Relaxed point defects in TbBiO2Cl2 (P4/nmm)

Each is one defect in a periodic cell, named by the atoms that it adds and removes. Nearby atoms may have rearranged, and its site needn't be the most stable one. Unless it was free, the lattice is the bulk crystal's, which may come from another functional.

Bi in place of one Cl atom (Bi17Cl31O32Tb16, charge +4), relaxed in r2SCAN+rVV10:
96
Lattice="7.7851 7.7851 0 -7.7851 7.7851 0 0 0 13.961" pbc="T T T"
Cl -0.981 2.932 0.834
Cl 2.93 2.93 0.835
Cl -4.854 6.805 0.835
Cl -0.977 6.812 0.824
Cl 2.923 6.809 0.824
Cl 6.804 6.803 0.834
Cl -0.977 10.709 0.824
Cl 2.924 10.712 0.824
Tb -2.917 4.868 2.087
Tb 0.976 4.87 2.148
Tb 4.867 4.867 2.087
Tb -2.916 8.761 2.148
Tb 0.975 8.761 2.137
Tb 4.865 8.761 2.146
Tb 0.976 12.652 2.147
Tb 0.976 0.975 2.16
O -0.964 0.976 3.296
O -2.923 2.937 3.257
O 0.975 2.914 3.299
O -4.848 4.863 3.257
O -0.987 4.874 3.256
O 2.937 4.873 3.257
O -6.81 6.822 3.299
O -2.911 6.799 3.257
O 0.975 6.814 3.279
O 4.861 6.798 3.256
O -4.871 8.76 3.3
O -0.971 8.761 3.279
O 2.922 8.761 3.279
O -2.911 10.722 3.258
O 0.975 10.708 3.28
O -0.987 12.647 3.257
Bi -1.051 3.004 4.442
Bi 3.004 3.004 4.446
Bi -4.78 6.734 4.444
Bi 6.732 6.733 4.44
Bi -0.946 6.839 4.543
Bi 2.897 6.838 4.542
Bi -0.947 10.683 4.542
Bi 2.899 10.683 4.542
Cl -2.917 4.868 5.908
Cl 0.974 4.895 5.879
Cl 4.868 4.867 5.908
Cl -2.89 8.759 5.88
Cl 0.976 8.761 5.891
Cl 4.842 8.759 5.879
Cl 0.974 12.63 5.88
Bi 0.962 0.969 6.96
Cl 2.75 2.753 7.845
Cl -0.82 2.76 7.851
Cl -5.027 6.969 7.852
Cl 6.961 6.964 7.857
Cl -0.96 6.827 8.067
Cl 2.906 6.827 8.067
Cl -0.959 10.693 8.067
Cl 2.905 10.694 8.067
Bi 0.973 8.76 9.342
Bi -2.92 4.867 9.447
Bi 4.863 4.866 9.446
Bi 0.973 4.957 9.413
Bi -2.831 8.76 9.414
Bi 4.774 8.76 9.416
Bi 0.973 12.56 9.416
Bi 0.973 0.976 9.879
O -2.907 2.928 10.636
O -4.859 4.881 10.635
O -0.98 4.854 10.634
O 2.925 4.853 10.634
O -2.934 6.807 10.634
O 0.973 6.81 10.642
O 4.878 6.806 10.635
O -0.976 8.76 10.641
O 2.921 8.759 10.643
O -2.934 10.712 10.635
O 0.973 10.707 10.644
O -0.981 12.665 10.635
O 0.973 2.944 10.762
O -4.842 8.76 10.761
O 6.787 8.759 10.761
O 0.972 14.576 10.762
Tb -0.967 6.82 11.797
Tb 2.912 6.819 11.798
Tb -0.968 10.699 11.798
Tb 2.912 10.7 11.799
Tb -1.016 2.964 11.882
Tb 2.962 2.964 11.882
Tb -4.823 6.771 11.882
Tb 6.768 6.77 11.883
Cl 0.974 0.975 13.128
Cl -2.919 4.869 13.067
Cl 0.973 4.885 13.082
Cl 4.865 4.867 13.067
Cl -2.903 8.76 13.08
Cl 0.974 8.76 13.062
Cl 4.848 8.76 13.083
Cl 0.973 12.635 13.082

Bi in place of one Cl atom (Bi17Cl31O32Tb16, charge -2), relaxed in r2SCAN+rVV10:
96
Lattice="7.7851 7.7851 0 -7.7851 7.7851 0 0 0 13.961" pbc="T T T"
Cl -0.969 2.911 0.823
Cl 2.907 2.91 0.823
Cl -4.878 6.821 0.823
Cl -0.952 6.836 0.793
Cl 2.893 6.839 0.793
Cl 6.816 6.82 0.823
Cl -0.951 10.68 0.793
Cl 2.893 10.677 0.793
Tb 0.97 0.973 2.145
Tb -2.925 4.866 2.208
Tb 0.969 4.881 2.156
Tb 4.86 4.865 2.208
Tb -2.91 8.758 2.158
Tb 0.969 8.758 2.158
Tb 4.846 8.758 2.156
Tb 0.969 12.635 2.156
O -0.957 4.914 3.242
O 2.894 4.917 3.241
O -2.874 6.832 3.244
O 4.813 6.833 3.246
O -2.874 10.684 3.244
O 4.813 10.683 3.245
O -0.957 12.602 3.242
O 2.894 12.599 3.241
O 0.97 2.925 3.255
O 0.968 6.828 3.274
O -4.866 8.758 3.257
O -0.963 8.758 3.272
O 2.9 8.758 3.272
O 6.803 8.758 3.256
O 0.968 10.688 3.273
O 0.97 14.592 3.256
Bi -0.998 6.794 4.497
Bi 2.933 6.793 4.497
Bi -0.997 10.723 4.497
Bi 2.933 10.723 4.497
Bi -0.896 2.837 4.621
Bi 2.828 2.835 4.625
Bi -4.957 6.897 4.625
Bi 6.89 6.895 4.621
Cl -2.922 4.863 5.916
Cl 0.97 4.867 5.905
Cl 4.864 4.868 5.916
Cl -2.924 8.758 5.907
Cl 0.968 8.758 5.918
Cl 4.864 8.758 5.907
Cl 0.97 12.65 5.905
Bi -6.817 8.75 6.256
Cl -0.977 6.812 8.097
Cl 2.913 6.813 8.098
Cl -0.977 10.704 8.097
Cl 2.913 10.703 8.098
Cl -1.046 2.989 8.154
Cl 2.985 2.992 8.152
Cl -4.8 6.739 8.152
Cl 6.738 6.742 8.154
Bi 0.969 0.973 9.444
Bi -2.924 4.866 9.42
Bi 0.969 4.881 9.439
Bi 4.861 4.865 9.42
Bi -2.908 8.758 9.438
Bi 0.97 8.758 9.401
Bi 4.846 8.758 9.439
Bi 0.969 12.635 9.439
O 0.97 2.961 10.693
O -0.976 4.876 10.694
O 2.915 4.875 10.694
O -2.914 6.813 10.693
O 0.969 6.818 10.676
O 4.852 6.813 10.694
O -4.829 8.758 10.692
O -0.972 8.758 10.675
O 2.909 8.758 10.676
O 6.768 8.758 10.693
O -2.914 10.703 10.693
O 0.969 10.699 10.676
O 4.852 10.703 10.694
O -0.976 12.641 10.694
O 2.915 12.641 10.694
O 0.97 14.556 10.693
Tb -0.982 2.924 11.804
Tb 2.921 2.924 11.804
Tb -4.864 6.808 11.804
Tb -0.974 6.815 11.812
Tb 2.913 6.815 11.813
Tb 6.803 6.807 11.804
Tb -0.974 10.702 11.812
Tb 2.913 10.702 11.813
Cl 0.97 0.973 13.082
Cl -2.923 4.866 13.121
Cl 0.97 4.868 13.108
Cl 4.862 4.866 13.121
Cl -2.921 8.758 13.108
Cl 0.968 8.758 13.069
Cl 4.86 8.758 13.107
Cl 0.97 12.648 13.108

Bi in place of one Cl atom (Bi17Cl31O32Tb16, charge +3, atomic moments summing to 0.8 μB), loosely relaxed in r2SCAN+rVV10:
96
Lattice="7.7851 7.7851 0 -7.7851 7.7851 0 0 0 13.961" pbc="T T T"
Cl -0.983 2.933 0.834
Cl 2.931 2.933 0.834
Cl -4.854 6.802 0.834
Cl -0.975 6.812 0.835
Cl 2.922 6.812 0.835
Cl 6.802 6.802 0.834
Cl -0.975 10.708 0.835
Cl 2.922 10.709 0.835
Tb 0.975 0.975 2.148
Tb -2.918 4.868 2.095
Tb 0.975 4.875 2.142
Tb 4.867 4.867 2.095
Tb -2.91 8.76 2.142
Tb 0.974 8.76 2.146
Tb 4.859 8.76 2.142
Tb 0.975 12.645 2.143
O -0.968 0.975 3.279
O -2.924 2.934 3.256
O 0.974 2.917 3.28
O -4.851 4.862 3.257
O -0.985 4.874 3.256
O 2.933 4.873 3.257
O -6.811 6.818 3.28
O -2.912 6.801 3.256
O 0.975 6.813 3.281
O 4.861 6.801 3.256
O -4.868 8.76 3.279
O -0.972 8.76 3.281
O 2.921 8.76 3.281
O -2.912 10.719 3.257
O 0.975 10.707 3.281
O -0.985 12.646 3.256
Bi -1.039 2.989 4.444
Bi 2.989 2.989 4.445
Bi -4.796 6.747 4.444
Bi 6.746 6.746 4.443
Bi -0.952 6.833 4.544
Bi 2.902 6.833 4.544
Bi -0.952 10.687 4.544
Bi 2.902 10.687 4.543
Cl -2.918 4.868 5.884
Cl 0.974 4.887 5.865
Cl 4.866 4.866 5.884
Cl -2.897 8.76 5.865
Cl 0.975 8.76 5.886
Cl 4.848 8.76 5.865
Cl 0.974 12.634 5.865
Bi 0.968 0.972 6.863
Cl -0.851 2.797 7.867
Cl 2.789 2.792 7.862
Cl -4.993 6.939 7.865
Cl 6.931 6.934 7.87
Cl -0.96 6.827 8.063
Cl 2.906 6.827 8.063
Cl -0.96 10.693 8.063
Cl 2.905 10.693 8.063
Bi 0.973 8.76 9.345
Bi -2.92 4.867 9.436
Bi 0.973 4.925 9.429
Bi 4.866 4.868 9.436
Bi -2.863 8.759 9.429
Bi 4.808 8.76 9.429
Bi 0.972 12.595 9.428
Bi 0.973 0.975 9.839
O -2.91 2.935 10.638
O -4.852 4.878 10.638
O -0.987 4.857 10.638
O 2.933 4.857 10.638
O -2.93 6.8 10.638
O 0.973 6.807 10.645
O 4.876 6.8 10.638
O -0.979 8.76 10.644
O 2.924 8.76 10.645
O -2.93 10.719 10.638
O 0.973 10.712 10.645
O -0.987 12.662 10.638
O 0.973 2.98 10.785
O -4.808 8.76 10.785
O 6.753 8.76 10.786
O 0.973 14.54 10.785
Tb -0.967 6.819 11.791
Tb 2.913 6.819 11.791
Tb -0.967 10.7 11.791
Tb 2.913 10.7 11.792
Tb -1.012 2.96 11.874
Tb 2.958 2.959 11.874
Tb -4.828 6.775 11.874
Tb 6.773 6.775 11.874
Cl 0.974 0.975 13.132
Cl -2.919 4.868 13.078
Cl 0.973 4.906 13.104
Cl 4.866 4.867 13.077
Cl -2.881 8.76 13.104
Cl 0.973 8.76 13.072
Cl 4.827 8.76 13.104
Cl 0.973 12.614 13.104

Bi in place of one Cl atom (Bi17Cl31O32Tb16, charge +1, atomic moments summing to 0.7 μB), loosely relaxed in r2SCAN+rVV10:
96
Lattice="7.7851 7.7851 0 -7.7851 7.7851 0 0 0 13.961" pbc="T T T"
Cl -0.98 2.927 0.827
Cl 2.93 2.934 0.827
Cl -4.859 6.804 0.826
Cl -0.964 6.821 0.837
Cl 2.922 6.814 0.841
Cl 6.803 6.804 0.831
Cl -0.972 10.709 0.841
Cl 2.914 10.698 0.84
Tb 0.973 0.974 2.124
Tb -2.919 4.867 2.135
Tb 0.969 4.886 2.133
Tb 4.865 4.866 2.119
Tb -2.898 8.755 2.132
Tb 4.852 8.766 2.139
Tb 0.981 12.637 2.139
Tb 0.976 8.761 2.156
O 0.975 2.924 3.243
O -4.86 8.76 3.239
O -0.972 0.973 3.252
O -0.972 4.879 3.256
O 2.924 4.875 3.258
O -6.812 6.814 3.253
O -2.905 6.814 3.256
O 0.977 6.816 3.283
O 4.863 6.808 3.263
O -0.969 8.763 3.282
O 2.92 8.757 3.284
O -2.91 10.71 3.258
O 0.972 10.706 3.285
O 4.857 10.707 3.26
O -0.977 12.649 3.263
O 2.922 12.642 3.259
Bi 2.947 2.947 4.448
Bi -0.981 2.937 4.493
Bi -4.849 6.808 4.493
Bi -0.976 6.81 4.535
Bi 2.903 6.828 4.541
Bi 6.777 6.778 4.454
Bi -0.957 10.688 4.541
Bi 2.926 10.712 4.537
Cl -2.916 4.867 5.864
Cl 0.959 4.868 5.863
Cl 4.868 4.869 5.856
Cl -2.917 8.745 5.863
Cl 0.975 8.76 5.881
Cl 4.875 8.775 5.867
Cl 0.991 12.66 5.867
Bi -6.782 8.785 6.597
Cl 2.827 2.829 7.883
Cl 6.877 6.877 7.927
Cl -1.032 2.982 8.112
Cl -4.807 6.753 8.109
Cl -0.971 6.816 8.065
Cl 2.905 6.827 8.05
Cl -0.96 10.693 8.05
Cl 2.916 10.704 8.064
Bi -2.922 4.866 9.42
Bi 0.942 4.892 9.429
Bi 4.869 4.872 9.412
Bi -2.895 8.731 9.43
Bi 0.973 8.761 9.371
Bi 4.841 8.785 9.429
Bi 0.997 12.629 9.428
Bi 0.964 0.968 9.66
O 2.935 4.859 10.632
O 4.871 6.796 10.637
O -2.928 10.722 10.632
O -0.992 12.658 10.637
O 0.975 2.986 10.747
O -0.978 4.878 10.68
O -2.909 6.81 10.681
O 0.972 6.813 10.654
O -4.802 8.762 10.745
O -0.975 8.759 10.653
O 2.919 8.759 10.653
O 0.971 10.706 10.654
O 4.854 10.709 10.68
O 2.922 12.642 10.68
O 6.742 8.755 10.754
O 0.967 14.529 10.752
Tb -0.999 2.946 11.834
Tb 2.943 2.945 11.826
Tb -4.842 6.789 11.834
Tb -0.963 6.824 11.806
Tb 2.918 6.812 11.771
Tb 6.784 6.787 11.833
Tb -0.976 10.706 11.771
Tb 2.908 10.696 11.805
Cl 0.974 0.975 13.116
Cl -2.919 4.867 13.109
Cl 0.984 4.903 13.116
Cl 4.865 4.867 13.087
Cl 4.829 8.748 13.118
Cl -2.886 8.771 13.116
Cl 0.972 8.76 13.09
Cl 0.961 12.616 13.118

Bi in place of one Cl atom (Bi17Cl31O32Tb16, charge -1, atomic moments summing to 0.8 μB), relaxed in r2SCAN+rVV10:
96
Lattice="7.7851 7.7851 0 -7.7851 7.7851 0 0 0 13.961" pbc="T T T"
Cl -0.979 2.918 0.831
Cl 2.916 2.92 0.83
Cl -4.869 6.811 0.83
Cl -0.959 6.829 0.819
Cl 2.901 6.832 0.82
Cl 6.806 6.813 0.831
Cl -0.959 10.687 0.819
Cl 2.901 10.684 0.82
Tb 0.97 0.973 2.132
Tb 0.97 4.906 2.136
Tb 0.97 12.61 2.136
Tb -2.925 4.867 2.187
Tb 4.86 4.864 2.187
Tb -2.925 8.758 2.165
Tb 0.97 8.758 2.165
Tb 4.867 8.758 2.168
O 0.969 2.947 3.226
O 0.969 14.569 3.226
O -0.958 0.973 3.271
O -0.961 4.905 3.258
O 2.899 4.91 3.254
O -2.899 6.822 3.26
O 0.968 6.829 3.286
O 4.844 6.821 3.264
O -4.885 8.758 3.264
O -0.975 8.758 3.28
O 2.915 8.758 3.28
O -2.899 10.694 3.26
O 0.968 10.687 3.285
O 4.844 10.695 3.264
O -0.961 12.611 3.257
O 2.899 12.606 3.254
Bi -0.995 6.81 4.52
Bi 2.931 6.808 4.52
Bi -0.995 10.706 4.52
Bi 2.931 10.709 4.52
Bi -0.909 2.909 4.559
Bi 2.838 2.898 4.564
Bi -4.947 6.833 4.563
Bi -0.909 14.607 4.559
Cl -2.92 4.862 5.891
Cl 0.971 4.892 5.891
Cl 4.865 4.869 5.891
Cl -2.96 8.758 5.893
Cl 0.97 8.758 5.904
Cl 4.902 8.758 5.894
Cl 0.971 12.625 5.891
Bi -6.81 8.758 6.303
Cl -1.044 2.98 8.137
Cl 2.978 2.977 8.132
Cl -4.807 6.755 8.132
Cl -0.98 6.815 8.084
Cl 2.916 6.815 8.084
Cl 6.741 6.752 8.137
Cl -0.98 10.701 8.084
Cl 2.916 10.701 8.084
Bi -2.925 4.866 9.423
Bi 0.967 4.881 9.44
Bi 4.86 4.865 9.423
Bi -2.909 8.758 9.439
Bi 0.969 8.758 9.399
Bi 4.846 8.758 9.438
Bi 0.967 12.635 9.44
Bi 0.965 0.973 9.491
O 0.968 2.962 10.706
O -0.979 4.875 10.69
O 2.915 4.874 10.689
O -2.915 6.811 10.691
O 0.969 6.817 10.675
O 4.852 6.811 10.691
O -4.83 8.758 10.706
O -0.971 8.758 10.674
O 2.909 8.758 10.674
O 6.766 8.758 10.708
O -2.915 10.705 10.691
O 0.969 10.7 10.674
O 4.852 10.706 10.691
O -0.979 12.642 10.69
O 2.915 12.642 10.689
O 0.968 14.555 10.706
Tb -0.988 2.928 11.81
Tb 2.924 2.928 11.809
Tb -4.861 6.804 11.809
Tb -0.974 6.816 11.808
Tb 2.912 6.816 11.808
Tb 6.797 6.803 11.81
Tb -0.974 10.7 11.808
Tb 2.912 10.701 11.808
Cl 0.969 0.973 13.101
Cl -2.924 4.865 13.122
Cl 0.969 4.878 13.115
Cl 4.861 4.866 13.122
Cl -2.912 8.758 13.12
Cl 0.969 8.758 13.089
Cl 4.85 8.758 13.118
Cl 0.969 12.639 13.115

One Cl vacancy (Bi32Cl63O64Tb32, charge +1), relaxed in r2SCAN+rVV10:
191
Lattice="-15.5702 0 0 0 -15.5702 0 -7.7851 -7.7851 13.961" pbc="T T T"
Cl -8.761 -8.762 0.845
Cl -4.86 -8.762 0.845
Cl -8.76 -4.861 0.845
Cl -4.86 -4.861 0.845
Cl -12.657 -12.658 0.864
Cl -8.765 -12.654 0.85
Cl -4.856 -12.654 0.85
Cl -0.964 -12.659 0.864
Cl -12.653 -8.766 0.85
Cl -0.968 -8.765 0.85
Cl -12.653 -4.857 0.851
Cl -0.968 -4.857 0.85
Cl -12.658 -0.965 0.863
Cl -8.764 -0.969 0.85
Cl -4.857 -0.969 0.85
Cl -0.964 -0.964 0.864
Tb -2.929 -2.931 2.149
Tb -14.593 -14.594 2.201
Tb -10.723 -14.595 2.185
Tb -6.809 -14.596 2.162
Tb -2.896 -14.595 2.186
Tb -14.594 -10.724 2.185
Tb -10.689 -10.69 2.15
Tb -6.809 -10.706 2.162
Tb -2.93 -10.691 2.15
Tb -14.595 -6.81 2.162
Tb -10.705 -6.811 2.162
Tb -6.809 -6.811 2.161
Tb -2.914 -6.811 2.162
Tb -14.594 -2.897 2.186
Tb -10.689 -2.931 2.15
Tb -6.809 -2.916 2.162
O -10.706 -16.554 3.297
O -2.913 -16.553 3.297
O -6.81 -16.539 3.289
O -8.763 -14.596 3.288
O -4.856 -14.596 3.288
O -6.81 -12.653 3.289
O -10.705 -12.637 3.297
O -2.913 -12.637 3.298
O -16.552 -10.707 3.297
O -12.636 -10.706 3.297
O -8.755 -10.703 3.289
O -4.864 -10.703 3.288
O -14.595 -8.764 3.288
O -10.702 -8.756 3.289
O -6.809 -8.757 3.284
O -2.917 -8.756 3.288
O -16.538 -6.811 3.29
O -12.651 -6.811 3.289
O -8.756 -6.811 3.285
O -4.862 -6.811 3.285
O -14.595 -4.857 3.288
O -10.702 -4.865 3.288
O -6.809 -4.864 3.285
O -2.917 -4.865 3.288
O -16.552 -2.914 3.297
O -12.636 -2.914 3.298
O -8.755 -2.918 3.288
O -4.863 -2.918 3.288
O -14.594 -16.527 3.35
O -16.526 -14.595 3.35
O -12.661 -14.595 3.35
O -14.594 -12.663 3.351
Bi -16.601 -16.603 4.54
Bi -12.585 -16.603 4.541
Bi -16.603 -12.587 4.541
Bi -12.586 -12.586 4.542
Bi -8.749 -8.75 4.543
Bi -4.87 -8.75 4.543
Bi -8.75 -4.871 4.543
Bi -4.869 -4.87 4.543
Bi -8.737 -16.542 4.553
Bi -4.882 -16.541 4.554
Bi -8.736 -12.651 4.553
Bi -4.883 -12.651 4.554
Bi -16.541 -8.737 4.553
Bi -12.65 -8.737 4.553
Bi -16.54 -4.883 4.554
Bi -12.649 -4.883 4.554
Cl -18.484 -18.484 5.889
Cl -14.596 -18.528 5.884
Cl -10.706 -18.486 5.889
Cl -6.81 -18.485 5.88
Cl -18.527 -14.597 5.884
Cl -10.664 -14.596 5.885
Cl -6.81 -14.596 5.883
Cl -18.485 -10.707 5.889
Cl -14.594 -10.665 5.885
Cl -10.707 -10.708 5.888
Cl -6.81 -10.708 5.88
Cl -18.484 -6.811 5.88
Cl -14.595 -6.811 5.884
Cl -10.707 -6.811 5.88
Cl -6.81 -6.811 5.878
Cl -16.491 -16.493 8.012
Cl -12.706 -16.493 8.011
Cl -16.492 -12.707 8.01
Cl -12.707 -12.709 8.01
Cl -8.764 -8.766 8.045
Cl -4.864 -8.766 8.045
Cl -8.764 -4.865 8.045
Cl -4.863 -4.865 8.046
Cl -8.755 -16.546 8.054
Cl -4.872 -16.546 8.054
Cl -8.755 -12.654 8.054
Cl -4.872 -12.654 8.054
Cl -16.545 -8.757 8.053
Cl -12.652 -8.757 8.053
Cl -16.545 -4.874 8.054
Cl -12.653 -4.873 8.054
Bi -18.497 -18.499 9.391
Bi -14.599 -18.493 9.394
Bi -10.699 -18.499 9.391
Bi -6.813 -18.493 9.386
Bi -18.492 -14.6 9.394
Bi -14.599 -14.599 9.444
Bi -10.705 -14.6 9.393
Bi -6.813 -14.6 9.39
Bi -18.498 -10.7 9.392
Bi -14.599 -10.705 9.393
Bi -10.699 -10.7 9.392
Bi -6.813 -10.706 9.385
Bi -18.492 -6.815 9.386
Bi -14.598 -6.814 9.39
Bi -10.705 -6.815 9.385
Bi -6.813 -6.815 9.384
O -18.493 -20.436 10.643
O -14.599 -20.438 10.648
O -10.705 -20.436 10.643
O -6.814 -20.44 10.641
O -20.435 -18.494 10.643
O -16.547 -18.489 10.643
O -12.651 -18.489 10.643
O -8.763 -18.494 10.643
O -18.488 -16.548 10.643
O -10.71 -16.548 10.642
O -6.814 -16.549 10.649
O -20.437 -14.6 10.647
O -8.761 -14.6 10.647
O -18.488 -12.652 10.642
O -10.711 -12.653 10.642
O -6.814 -12.652 10.649
O -20.435 -10.707 10.642
O -16.547 -10.712 10.642
O -12.651 -10.712 10.642
O -8.763 -10.707 10.642
O -18.493 -8.764 10.643
O -14.599 -8.762 10.647
O -10.706 -8.764 10.643
O -6.814 -8.761 10.641
O -20.439 -6.815 10.641
O -16.547 -6.815 10.649
O -12.65 -6.815 10.649
O -8.759 -6.815 10.641
O -14.599 -16.554 10.669
O -16.553 -14.6 10.669
O -12.645 -14.6 10.669
O -14.599 -12.646 10.669
Tb -20.441 -20.442 11.769
Tb -16.546 -20.438 11.768
Tb -12.652 -20.438 11.768
Tb -8.757 -20.442 11.769
Tb -16.55 -16.551 11.782
Tb -12.648 -16.551 11.782
Tb -20.437 -16.547 11.767
Tb -8.761 -16.547 11.767
Tb -20.437 -12.653 11.768
Tb -8.762 -12.653 11.767
Tb -16.55 -12.649 11.782
Tb -12.648 -12.649 11.782
Tb -20.441 -8.759 11.768
Tb -16.546 -8.763 11.767
Tb -12.652 -8.763 11.767
Tb -8.757 -8.759 11.769
Cl -22.383 -22.384 13.091
Cl -18.5 -22.384 13.096
Cl -14.597 -22.384 13.101
Cl -10.695 -22.384 13.097
Cl -22.382 -18.501 13.096
Cl -18.496 -18.497 13.095
Cl -14.597 -18.502 13.103
Cl -10.699 -18.497 13.095
Cl -22.382 -14.598 13.101
Cl -18.501 -14.599 13.103
Cl -14.597 -14.599 13.11
Cl -10.694 -14.599 13.103
Cl -22.382 -10.696 13.096
Cl -18.496 -10.7 13.095
Cl -14.597 -10.695 13.103
Cl -10.699 -10.7 13.095

One O vacancy (Bi32Cl64O63Tb32, charge +2), relaxed in r2SCAN+rVV10:
191
Lattice="-15.5702 0 0 0 -15.5702 0 -7.7851 -7.7851 13.961" pbc="T T T"
Cl -12.65 -12.801 0.943
Cl -8.753 -12.67 0.871
Cl -4.865 -12.658 0.877
Cl -0.977 -12.669 0.872
Cl -12.649 -8.794 0.876
Cl -8.776 -8.784 0.865
Cl -4.864 -8.766 0.872
Cl -0.953 -8.783 0.865
Cl -4.864 -4.854 0.872
Cl -12.649 -4.83 0.875
Cl -8.776 -4.839 0.864
Cl -0.953 -4.839 0.865
Cl -8.752 -0.952 0.871
Cl -4.864 -0.961 0.877
Cl -0.977 -0.952 0.871
Cl -12.65 -0.82 0.942
Tb -14.763 -14.595 2.074
Tb -10.535 -14.595 2.074
Tb -14.609 -6.81 2.147
Tb -10.688 -6.81 2.147
Tb -6.76 -14.593 2.174
Tb -2.968 -14.593 2.174
Tb -14.577 -10.736 2.198
Tb -10.72 -10.736 2.198
Tb -6.815 -10.71 2.186
Tb -2.911 -10.709 2.187
Tb -6.804 -6.809 2.164
Tb -2.922 -6.808 2.165
Tb -14.577 -2.884 2.198
Tb -10.719 -2.884 2.197
Tb -6.814 -2.907 2.187
Tb -2.911 -2.907 2.188
O -6.807 -16.536 3.32
O -2.919 -16.535 3.32
O -14.489 -16.43 3.303
O -10.809 -16.43 3.303
O -16.582 -14.593 3.285
O -8.715 -14.595 3.284
O -4.863 -14.593 3.337
O -14.487 -12.76 3.304
O -10.809 -12.761 3.303
O -6.808 -12.651 3.319
O -2.92 -12.65 3.32
O -16.507 -10.743 3.308
O -8.79 -10.743 3.307
O -4.863 -10.7 3.312
O -14.589 -8.759 3.295
O -10.708 -8.759 3.295
O -6.825 -8.761 3.302
O -2.902 -8.76 3.302
O -16.541 -6.809 3.294
O -12.648 -6.809 3.274
O -8.755 -6.809 3.293
O -4.863 -6.809 3.303
O -14.589 -4.86 3.295
O -10.707 -4.86 3.294
O -6.824 -4.856 3.301
O -2.902 -4.856 3.302
O -16.507 -2.874 3.309
O -8.789 -2.874 3.307
O -4.863 -2.916 3.312
O -12.648 -10.69 3.36
O -12.648 -2.929 3.359
Bi -16.546 -8.744 4.544
Bi -8.752 -8.745 4.543
Bi -16.546 -4.874 4.544
Bi -8.751 -4.874 4.543
Bi -4.864 -16.553 4.584
Bi -16.558 -16.516 4.571
Bi -8.739 -16.516 4.57
Bi -16.561 -12.672 4.571
Bi -8.74 -12.672 4.569
Bi -4.865 -12.635 4.584
Bi -4.864 -8.756 4.56
Bi -12.648 -8.687 4.552
Bi -12.648 -4.932 4.552
Bi -4.864 -4.862 4.56
Bi -12.649 -16.763 4.763
Bi -12.651 -12.428 4.763
Cl -14.528 -14.596 5.848
Cl -10.771 -14.597 5.849
Cl -18.463 -18.467 5.881
Cl -14.552 -18.458 5.906
Cl -10.749 -18.459 5.907
Cl -6.836 -18.467 5.88
Cl -18.456 -14.592 5.896
Cl -6.845 -14.595 5.896
Cl -18.462 -10.723 5.881
Cl -14.551 -10.734 5.907
Cl -10.747 -10.733 5.907
Cl -6.838 -10.723 5.88
Cl -18.47 -6.809 5.877
Cl -14.592 -6.809 5.881
Cl -10.706 -6.81 5.881
Cl -6.829 -6.81 5.876
Cl -16.528 -8.778 8.038
Cl -8.776 -8.778 8.039
Cl -4.868 -8.772 8.032
Cl -4.867 -4.856 8.031
Cl -16.527 -4.848 8.038
Cl -8.776 -4.849 8.039
Cl -16.531 -16.533 8.061
Cl -12.652 -16.543 8.061
Cl -8.772 -16.535 8.061
Cl -4.867 -16.532 8.059
Cl -16.532 -12.663 8.061
Cl -12.652 -12.655 8.06
Cl -8.772 -12.664 8.061
Cl -4.868 -12.665 8.059
Cl -12.653 -8.767 8.054
Cl -12.652 -4.861 8.054
Bi -18.488 -18.482 9.395
Bi -14.597 -18.488 9.419
Bi -10.707 -18.488 9.42
Bi -6.817 -18.482 9.396
Bi -18.492 -14.599 9.423
Bi -14.604 -14.599 9.426
Bi -10.7 -14.599 9.426
Bi -6.812 -14.599 9.423
Bi -18.488 -10.715 9.396
Bi -14.597 -10.71 9.42
Bi -10.707 -10.71 9.419
Bi -6.817 -10.716 9.396
Bi -18.487 -6.814 9.372
Bi -14.591 -6.814 9.388
Bi -10.714 -6.814 9.388
Bi -6.818 -6.814 9.373
O -18.492 -20.44 10.628
O -6.815 -20.44 10.629
O -20.437 -18.491 10.644
O -20.438 -10.708 10.645
O -18.492 -8.759 10.629
O -6.815 -8.759 10.629
O -20.438 -6.815 10.626
O -16.543 -6.814 10.628
O -8.763 -6.815 10.629
O -14.598 -20.439 10.652
O -10.708 -20.439 10.653
O -16.548 -18.49 10.665
O -12.652 -18.488 10.674
O -8.757 -18.49 10.666
O -18.491 -16.55 10.676
O -6.814 -16.55 10.676
O -14.599 -16.544 10.68
O -10.705 -16.545 10.681
O -20.437 -14.599 10.676
O -16.545 -14.599 10.682
O -12.652 -14.599 10.681
O -8.759 -14.599 10.682
O -14.599 -12.653 10.681
O -10.705 -12.654 10.681
O -18.491 -12.648 10.677
O -6.814 -12.649 10.676
O -16.548 -10.708 10.665
O -12.652 -10.71 10.674
O -8.757 -10.709 10.666
O -14.598 -8.759 10.653
O -10.708 -8.76 10.653
O -12.653 -6.814 10.651
Tb -20.438 -20.441 11.749
Tb -20.438 -8.758 11.75
Tb -16.549 -20.446 11.761
Tb -12.653 -20.443 11.78
Tb -8.757 -20.446 11.762
Tb -20.437 -16.555 11.792
Tb -8.759 -16.55 11.799
Tb -16.545 -16.55 11.799
Tb -12.652 -16.545 11.803
Tb -12.652 -12.653 11.803
Tb -20.437 -12.644 11.792
Tb -16.546 -12.648 11.799
Tb -8.759 -12.648 11.799
Tb -16.549 -8.753 11.762
Tb -12.653 -8.756 11.78
Tb -8.757 -8.753 11.762
Cl -22.407 -22.383 13.075
Cl -18.464 -22.383 13.075
Cl -14.597 -22.383 13.106
Cl -10.706 -22.383 13.106
Cl -22.343 -18.554 13.137
Cl -18.529 -18.554 13.136
Cl -14.604 -18.508 13.125
Cl -10.697 -18.508 13.126
Cl -22.37 -14.598 13.13
Cl -18.502 -14.599 13.129
Cl -14.606 -14.598 13.136
Cl -10.695 -14.598 13.137
Cl -14.604 -10.687 13.126
Cl -10.697 -10.686 13.127
Cl -22.343 -10.642 13.137
Cl -18.528 -10.641 13.136
